Relaxed structures: F-43m CdS(110) on Cmcm Gd3NbO7(100)

3 cells of CdS(110) on 1 of Gd3NbO7(100), with [1-1-2] along [001]; the film is strained by +4.6% and +3.8% in the plane and −4.2% along its normal. The learned potential PET-MAD placed the film on the substrate, for up to three pairs of terminations. DFT then relaxed up to 6 Å on each side of the interface, with the rest of the substrate held and the rest of the film rigid, and the same atoms of each slab alone.

The interface (33 Cd, 30 Gd, 10 Nb, 70 O and 33 S atoms), relaxed in r2SCAN+rVV10:
176
Lattice="7.5122 0 0 0 10.5427 0 0 0 53.76" pbc="T T F"
O 7.463 9.856 7.257
Gd 6.602 8.081 7.495
Gd 1.891 3.355 7.595
O 3.684 4.6 7.58
O 7.458 4.152 7.742
O 0.633 6.842 8.338
O 1.923 1.734 8.903
O 5.418 8.884 9.024
O 5.644 6.01 9.084
Gd 0.153 0.171 9.215
Nb 0.011 5.308 9.252
O 5.669 1.207 9.445
O 1.929 4.581 9.427
Nb 3.892 5.193 9.35
O 1.945 9.504 9.602
Gd 3.875 10.472 9.599
O 4.106 3.902 10.647
O 3.493 6.618 10.562
O 7.315 3.943 10.712
O 0.08 6.518 10.924
Gd 5.645 7.71 10.926
Gd 1.867 2.825 10.966
Gd 1.73 8.036 11.133
Gd 5.763 2.407 11.207
O 0.343 1.33 11.496
O 3.476 1.3 11.461
O 4.107 9.238 11.52
O 7.185 9.268 11.461
Nb 0 0 12.93
Nb 3.756 0 12.93
O 5.634 0.698 12.93
O 5.634 3.838 12.93
O 1.878 3.906 12.93
Gd 0 5.271 12.93
Gd 3.756 5.271 12.93
O 5.634 6.637 12.93
O 1.878 6.705 12.93
O 1.878 9.845 12.93
O 0.239 1.304 14.389
O 3.517 1.304 14.389
O 3.995 9.238 14.389
O 7.274 9.238 14.389
Gd 5.634 2.444 14.654
Gd 1.878 8.098 14.654
Gd 1.878 2.827 14.92
Gd 5.634 7.716 14.92
O 3.995 3.967 15.185
O 7.274 3.967 15.185
O 0.239 6.576 15.185
O 3.517 6.576 15.185
Gd 0 0 16.645
Gd 3.756 0 16.645
O 1.878 1.433 16.645
O 5.634 1.366 16.645
O 1.878 4.574 16.645
Nb 0 5.271 16.645
Nb 3.756 5.271 16.645
O 5.634 5.969 16.645
O 5.634 9.11 16.645
O 1.878 9.177 16.645
O 3.995 3.967 18.104
O 7.274 3.967 18.104
O 0.239 6.576 18.104
O 3.517 6.576 18.104
Gd 1.878 2.827 18.369
Gd 5.634 7.716 18.369
Gd 5.634 2.444 18.635
Gd 1.878 8.098 18.635
O 0.239 1.304 18.9
O 3.517 1.304 18.9
O 3.995 9.238 18.9
O 7.274 9.238 18.9
O 1.863 3.908 20.344
Gd 3.768 5.299 20.291
Gd 7.494 5.287 20.299
O 1.843 6.704 20.34
O 5.714 6.692 20.34
Nb 7.505 10.516 20.331
Nb 3.757 0.005 20.365
O 5.633 0.705 20.362
O 5.609 3.842 20.358
O 1.885 9.853 20.39
O 0.202 1.327 21.799
O 3.496 1.314 21.847
O 7.256 9.264 21.84
O 4.084 9.271 21.854
Gd 5.631 2.522 22.145
O 3.786 6.492 22.245
Gd 2.071 7.921 22.192
Gd 1.756 2.846 22.343
Gd 5.654 7.694 22.432
O 0.198 6.607 22.541
O 3.814 3.952 22.568
O 7.206 4.095 22.632
Gd 0.073 10.534 23.757
Gd 3.748 0.109 23.93
Nb 3.729 5.25 23.927
O 5.75 1.308 24.036
Nb 0.222 5.474 24.028
O 1.986 9.247 23.979
O 1.827 1.433 24.096
O 5.545 5.881 24.107
O 1.614 4.158 24.241
O 2.235 6.47 24.187
O 5.675 9.061 24.378
O 3.869 4 25.387
O 0.053 6.705 25.519
Cd 1.912 8.05 25.847
Gd 2.149 2.616 25.858
O 3.623 0.955 26.149
Gd 6.161 8.172 26.256
Cd 5.754 1.376 26.354
S 6.912 3.619 26.579
S 0.536 10.244 26.686
S 3.841 7.029 27.139
Cd 4.663 4.622 27.309
Cd 2.728 0.349 28.235
S 2.789 3.291 28.638
S 5.153 10.203 28.642
S 7.433 6.912 28.744
Cd 0.431 4.418 28.802
Cd 5.085 7.764 29.331
S 1.461 10.391 30.524
Cd 6.499 0.639 30.586
S 6.471 3.256 30.606
Cd 1.321 7.845 30.632
Cd 4.056 4.098 30.743
S 3.631 6.646 30.955
Cd 2.721 0.658 32.656
S 2.638 3.246 32.654
Cd 0.217 4.172 32.656
S 0.134 6.76 32.654
Cd 5.225 7.686 32.656
S 5.142 10.274 32.654
Cd 6.477 0.658 34.642
S 6.394 3.246 34.64
Cd 3.973 4.172 34.642
S 3.89 6.76 34.64
Cd 1.469 7.686 34.642
S 1.386 10.274 34.64
Cd 2.721 0.658 36.627
S 2.638 3.246 36.626
Cd 0.217 4.172 36.627
S 0.134 6.76 36.626
Cd 5.225 7.686 36.627
S 5.142 10.274 36.626
Cd 6.477 0.658 38.613
S 6.394 3.246 38.611
Cd 3.973 4.172 38.613
S 3.89 6.76 38.611
Cd 1.469 7.686 38.613
S 1.386 10.274 38.611
Cd 2.721 0.658 40.599
S 2.638 3.246 40.597
Cd 0.217 4.172 40.599
S 0.134 6.76 40.597
Cd 5.225 7.686 40.599
S 5.142 10.274 40.597
Cd 6.509 0.676 42.524
Cd 4.005 4.191 42.524
Cd 1.5 7.705 42.524
S 6.423 3.263 42.602
S 3.919 6.777 42.602
S 1.415 10.291 42.602
S 2.672 3.266 44.544
S 0.168 6.781 44.544
S 5.176 10.295 44.544
Cd 2.765 0.686 44.655
Cd 0.261 4.2 44.655
Cd 5.269 7.714 44.655
Cd 6.852 0.913 46.03
Cd 4.348 4.427 46.03
Cd 1.843 7.941 46.03
S 6.481 3.299 46.62
S 3.977 6.813 46.62
S 1.473 10.327 46.62

The strained slab of F-43m CdS(110) alone (33 Cd and 33 S atoms), relaxed in r2SCAN+rVV10:
66
Lattice="7.5122 0 0 0 10.5427 0 0 0 33.6" pbc="T T F"
S 6.415 3.442 6.807
S 3.91 6.956 6.807
S 1.407 10.47 6.807
Cd 6.785 1.055 7.391
Cd 4.28 4.569 7.392
Cd 1.777 8.083 7.391
Cd 2.696 0.837 8.771
Cd 0.191 4.352 8.771
Cd 5.199 7.865 8.771
S 2.603 3.416 8.88
S 0.099 6.931 8.88
S 5.107 10.444 8.88
S 6.355 3.422 10.823
S 3.851 6.935 10.823
S 1.347 10.448 10.823
Cd 6.436 0.83 10.899
Cd 3.932 4.345 10.899
Cd 1.428 7.859 10.899
Cd 2.65 0.813 12.829
S 2.567 3.401 12.828
Cd 0.146 4.327 12.829
S 0.063 6.915 12.828
Cd 5.154 7.841 12.829
S 5.071 10.429 12.828
Cd 6.406 0.813 14.815
S 6.323 3.401 14.813
Cd 3.902 4.327 14.815
S 3.819 6.915 14.813
Cd 1.398 7.841 14.815
S 1.315 10.429 14.813
Cd 2.65 0.813 16.801
S 2.567 3.401 16.799
Cd 0.146 4.327 16.801
S 0.063 6.915 16.799
Cd 5.154 7.841 16.801
S 5.071 10.429 16.799
Cd 6.406 0.813 18.787
S 6.323 3.401 18.785
Cd 3.902 4.327 18.787
S 3.819 6.915 18.785
Cd 1.398 7.841 18.787
S 1.315 10.429 18.785
Cd 2.65 0.813 20.773
S 2.567 3.401 20.771
Cd 0.146 4.327 20.773
S 0.063 6.915 20.771
Cd 5.154 7.841 20.773
S 5.071 10.429 20.771
Cd 6.437 0.831 22.698
Cd 3.933 4.345 22.698
Cd 1.429 7.86 22.698
S 6.352 3.418 22.776
S 3.848 6.932 22.776
S 1.344 10.446 22.776
S 2.601 3.421 24.718
S 0.097 6.935 24.718
S 5.105 10.45 24.718
Cd 2.694 0.841 24.829
Cd 0.19 4.355 24.829
Cd 5.198 7.869 24.829
Cd 6.78 1.067 26.204
Cd 4.276 4.582 26.204
Cd 1.772 8.096 26.204
S 6.41 3.453 26.793
S 3.905 6.968 26.793
S 1.401 10.482 26.793

The interface (33 Cd, 30 Gd, 10 Nb, 70 O and 33 S atoms), relaxed in r2SCAN+rVV10:
176
Lattice="7.5122 0 0 0 10.5427 0 0 0 53.76" pbc="T T F"
Gd 1.875 3.152 7.247
Gd 5.632 7.391 7.247
O 3.874 3.9 7.452
O 7.394 3.902 7.45
O 0.123 6.66 7.47
O 3.631 6.656 7.467
O 1.874 1.576 8.569
O 5.633 8.964 8.57
Nb 0.005 5.275 8.754
Nb 3.759 5.271 8.753
O 1.88 4.631 8.903
O 5.636 5.907 8.899
O 5.634 1.145 9.094
O 1.879 9.396 9.097
Gd 3.755 0.001 9.225
Gd 0 10.541 9.225
O 7.324 3.966 10.349
O 3.944 3.967 10.351
O 0.185 6.569 10.36
O 3.57 6.57 10.358
Gd 1.878 2.901 10.584
Gd 5.634 7.641 10.585
Gd 5.635 2.582 10.739
Gd 1.879 7.958 10.74
O 0.342 1.282 11.078
O 3.411 1.282 11.078
O 4.099 9.261 11.079
O 7.168 9.26 11.08
Nb 0 0 12.544
Nb 3.756 0 12.544
O 5.634 0.698 12.544
O 5.634 3.838 12.544
O 1.878 3.906 12.544
Gd 0 5.271 12.544
Gd 3.756 5.271 12.544
O 5.634 6.637 12.544
O 1.878 6.705 12.544
O 1.878 9.845 12.544
O 0.239 1.304 14.004
O 3.517 1.304 14.004
O 3.995 9.238 14.004
O 7.274 9.238 14.004
Gd 5.634 2.444 14.269
Gd 1.878 8.098 14.269
Gd 1.878 2.827 14.534
Gd 5.634 7.716 14.534
O 3.995 3.967 14.799
O 7.274 3.967 14.799
O 0.239 6.576 14.799
O 3.517 6.576 14.799
Gd 0 0 16.259
Gd 3.756 0 16.259
O 1.878 1.433 16.259
O 5.634 1.366 16.259
O 1.878 4.574 16.259
Nb 0 5.271 16.259
Nb 3.756 5.271 16.259
O 5.634 5.969 16.259
O 5.634 9.11 16.259
O 1.878 9.177 16.259
O 3.995 3.967 17.719
O 7.274 3.967 17.719
O 0.239 6.576 17.719
O 3.517 6.576 17.719
Gd 1.878 2.827 17.984
Gd 5.634 7.716 17.984
Gd 5.634 2.444 18.249
Gd 1.878 8.098 18.249
O 0.239 1.304 18.514
O 3.517 1.304 18.514
O 3.995 9.238 18.514
O 7.274 9.238 18.514
Nb 3.769 0.01 19.942
O 5.624 3.849 19.948
O 5.638 0.728 20.003
O 1.899 3.875 19.979
Gd 0.007 5.266 19.975
Gd 3.755 5.268 19.984
O 1.89 6.696 19.952
O 5.627 6.661 19.976
O 1.88 9.818 20
Nb 0.012 10.534 19.964
O 3.433 1.27 21.425
O 4.047 9.252 21.444
O 7.188 9.276 21.447
O 0.313 1.279 21.467
Gd 5.683 2.518 21.751
Gd 1.889 8.042 21.752
Gd 1.888 2.859 21.991
Gd 5.617 7.681 21.961
O 7.374 4.029 22.078
O 0.177 6.579 22.09
O 3.969 3.95 22.186
O 3.556 6.518 22.181
Gd 3.722 0.006 23.374
Gd -0.001 0.036 23.477
O 5.589 1.2 23.489
O 1.851 9.307 23.545
Nb 0.057 5.335 23.621
O 1.905 4.607 23.719
Nb 3.796 5.213 23.709
O 5.658 5.891 23.671
O 1.92 1.546 23.941
O 5.638 8.976 23.931
O 7.241 3.871 24.817
O 0.246 6.757 24.923
O 3.558 6.633 24.976
O 3.981 3.833 25.122
Gd 5.636 7.471 25.379
Gd 1.8 3.101 25.48
Cd 5.801 3.55 26.375
Cd 1.908 7.142 26.39
S 7.041 1.196 26.497
S 3.989 8.709 27.193
Cd 4.863 0.438 27.313
S 1.214 4.94 27.411
S 5.426 4.991 28.516
S 0.478 8.441 28.464
Cd 0.72 0.448 28.645
S 3.06 1.634 28.591
Cd 3.044 4.299 28.883
Cd 5.606 7.595 28.893
Cd 6.854 4.107 30.51
Cd 1.778 7.634 30.534
S 6.835 1.484 30.569
Cd 4.394 0.6 30.665
S 4.219 8.559 30.771
S 1.688 5.094 30.884
Cd 0.644 0.568 32.635
S 3.066 1.494 32.633
Cd 3.148 4.082 32.635
S 5.57 5.008 32.633
Cd 5.652 7.596 32.635
S 0.562 8.523 32.633
Cd 4.4 0.568 34.62
S 6.822 1.494 34.618
Cd 6.904 4.082 34.62
S 1.814 5.008 34.618
Cd 1.896 7.596 34.62
S 4.318 8.523 34.618
Cd 0.644 0.568 36.606
S 3.066 1.494 36.604
Cd 3.148 4.082 36.606
S 5.57 5.008 36.604
Cd 5.652 7.596 36.606
S 0.562 8.523 36.604
Cd 4.4 0.568 38.592
S 6.822 1.494 38.59
Cd 6.904 4.082 38.592
S 1.814 5.008 38.59
Cd 1.896 7.596 38.592
S 4.318 8.523 38.59
Cd 0.644 0.568 40.578
S 3.066 1.494 40.576
Cd 3.148 4.082 40.578
S 5.57 5.008 40.576
Cd 5.652 7.596 40.578
S 0.562 8.523 40.576
Cd 4.432 0.549 42.503
Cd 6.936 4.063 42.503
Cd 1.928 7.578 42.503
S 6.851 1.477 42.581
S 1.843 4.991 42.581
S 4.347 8.505 42.581
S 3.099 1.474 44.523
S 5.603 4.988 44.523
S 0.595 8.502 44.523
Cd 0.689 0.54 44.634
Cd 3.193 4.054 44.634
Cd 5.697 7.568 44.634
Cd 4.775 0.313 46.009
Cd 7.279 3.827 46.009
Cd 2.271 7.341 46.009
S 6.908 1.441 46.599
S 1.9 4.955 46.599
S 4.404 8.47 46.599

The interface (33 Cd, 30 Gd, 10 Nb, 70 O and 33 S atoms), relaxed in r2SCAN+rVV10:
176
Lattice="7.5122 0 0 0 10.5427 0 0 0 53.76" pbc="T T F"
Gd 1.883 7.858 7.144
Gd 1.874 3.069 7.249
O 3.886 3.815 7.431
O 7.38 3.822 7.426
O 0.397 6.562 7.487
O 3.361 6.551 7.477
O 1.871 1.453 8.533
Nb 3.816 5.159 8.741
Nb 7.456 5.162 8.745
O 5.632 9.16 8.75
O 1.882 9.184 8.763
O 1.878 4.507 8.892
O 5.635 5.748 8.887
O 5.635 1.259 9.04
Gd 3.902 10.514 9.184
Gd 7.367 10.515 9.184
O 0.206 6.558 10.295
O 3.548 6.56 10.29
O 7.34 3.948 10.354
O 3.928 3.95 10.356
Gd 5.634 7.624 10.36
Gd 1.879 2.866 10.559
Gd 5.634 2.575 10.754
Gd 1.879 7.939 10.778
O 0.304 1.277 11.04
O 3.45 1.277 11.039
O 4.032 9.232 11.052
O 7.236 9.232 11.051
Nb 0 0 12.51
Nb 3.756 0 12.51
O 5.634 0.698 12.51
O 5.634 3.838 12.51
O 1.878 3.906 12.51
Gd 0 5.271 12.51
Gd 3.756 5.271 12.51
O 5.634 6.637 12.51
O 1.878 6.705 12.51
O 1.878 9.845 12.51
O 0.239 1.304 13.97
O 3.517 1.304 13.97
O 3.995 9.238 13.97
O 7.274 9.238 13.97
Gd 5.634 2.444 14.235
Gd 1.878 8.098 14.235
Gd 1.878 2.827 14.5
Gd 5.634 7.716 14.5
O 3.995 3.967 14.765
O 7.274 3.967 14.765
O 0.239 6.576 14.765
O 3.517 6.576 14.765
Gd 0 0 16.225
Gd 3.756 0 16.225
O 1.878 1.433 16.225
O 5.634 1.366 16.225
O 1.878 4.574 16.225
Nb 0 5.271 16.225
Nb 3.756 5.271 16.225
O 5.634 5.969 16.225
O 5.634 9.11 16.225
O 1.878 9.177 16.225
O 3.995 3.967 17.684
O 7.274 3.967 17.684
O 0.239 6.576 17.684
O 3.517 6.576 17.684
Gd 1.878 2.827 17.95
Gd 5.634 7.716 17.95
Gd 5.634 2.444 18.215
Gd 1.878 8.098 18.215
O 0.239 1.304 18.48
O 3.517 1.304 18.48
O 3.995 9.238 18.48
O 7.274 9.238 18.48
Nb 3.773 0.012 19.908
Nb 7.51 0.027 19.932
O 5.631 0.682 19.937
O 1.796 3.821 19.917
Gd 0.003 5.209 19.925
Gd 3.732 5.244 19.854
O 5.657 6.616 19.914
O 1.876 6.661 19.893
O 5.679 3.77 19.971
O 1.888 9.843 19.958
O 4.082 9.246 21.392
O 7.268 9.238 21.413
O 0.228 1.258 21.469
O 3.494 1.264 21.465
Gd 1.917 8.043 21.653
O 3.744 4.068 21.767
Gd 5.512 2.659 21.899
Gd 5.706 7.677 21.878
Gd 1.841 2.842 21.999
O 3.65 6.589 22.022
O 7.328 3.979 22.173
O 0.307 6.547 22.167
Gd 3.722 10.471 23.34
Nb 3.8 5.274 23.434
Gd 0.062 10.488 23.438
O 5.733 5.993 23.52
O 1.906 9.242 23.488
O 1.958 4.626 23.658
Nb 0.122 5.285 23.657
O 1.903 1.415 23.84
O 5.629 1.237 23.855
O 5.627 8.985 23.866
O 4.671 3.687 23.979
O 3.602 6.499 24.898
O 7.24 3.812 24.982
O 0.281 6.541 25.132
Gd 5.696 7.395 25.276
Cd 1.503 2.576 25.587
Gd 5.576 2.662 25.594
S 7.48 0.388 26.516
Cd 2.106 6.372 26.494
S 3.117 3.918 26.788
S 4.5 7.849 27.614
Cd 5.452 10.116 27.637
S 6.193 3.802 28.595
S 1.017 7.349 28.619
Cd 1.262 9.942 28.607
S 3.556 0.563 28.911
Cd 6.133 6.331 28.899
Cd 3.76 3.146 29.072
S 7.329 0.231 30.636
Cd 7.339 2.857 30.659
Cd 2.323 6.471 30.671
Cd 4.885 9.846 30.823
S 2.212 3.892 30.878
S 4.762 7.288 30.884
S 3.534 0.249 32.744
Cd 3.617 2.837 32.746
S 6.038 3.763 32.744
Cd 6.121 6.351 32.746
S 1.03 7.277 32.744
Cd 1.113 9.865 32.746
S 7.29 0.249 34.73
Cd 7.373 2.837 34.731
S 2.282 3.763 34.73
Cd 2.365 6.351 34.731
S 4.786 7.277 34.73
Cd 4.869 9.865 34.731
S 3.534 0.249 36.715
Cd 3.617 2.837 36.717
S 6.038 3.763 36.715
Cd 6.121 6.351 36.717
S 1.03 7.277 36.715
Cd 1.113 9.865 36.717
S 7.29 0.249 38.701
Cd 7.373 2.837 38.703
S 2.282 3.763 38.701
Cd 2.365 6.351 38.703
S 4.786 7.277 38.701
Cd 4.869 9.865 38.703
S 3.534 0.249 40.687
Cd 3.617 2.837 40.689
S 6.038 3.763 40.687
Cd 6.121 6.351 40.689
S 1.03 7.277 40.687
Cd 1.113 9.865 40.689
Cd 7.404 2.818 42.614
Cd 2.396 6.332 42.614
Cd 4.9 9.847 42.614
S 7.319 0.231 42.692
S 2.311 3.746 42.692
S 4.815 7.26 42.692
S 3.568 0.228 44.634
S 6.072 3.742 44.634
S 1.064 7.257 44.634
Cd 3.661 2.808 44.745
Cd 6.165 6.323 44.745
Cd 1.157 9.837 44.745
Cd 0.235 2.582 46.12
Cd 2.739 6.096 46.12
Cd 5.244 9.61 46.12
S 7.377 0.196 46.71
S 2.369 3.71 46.71
S 4.873 7.224 46.71
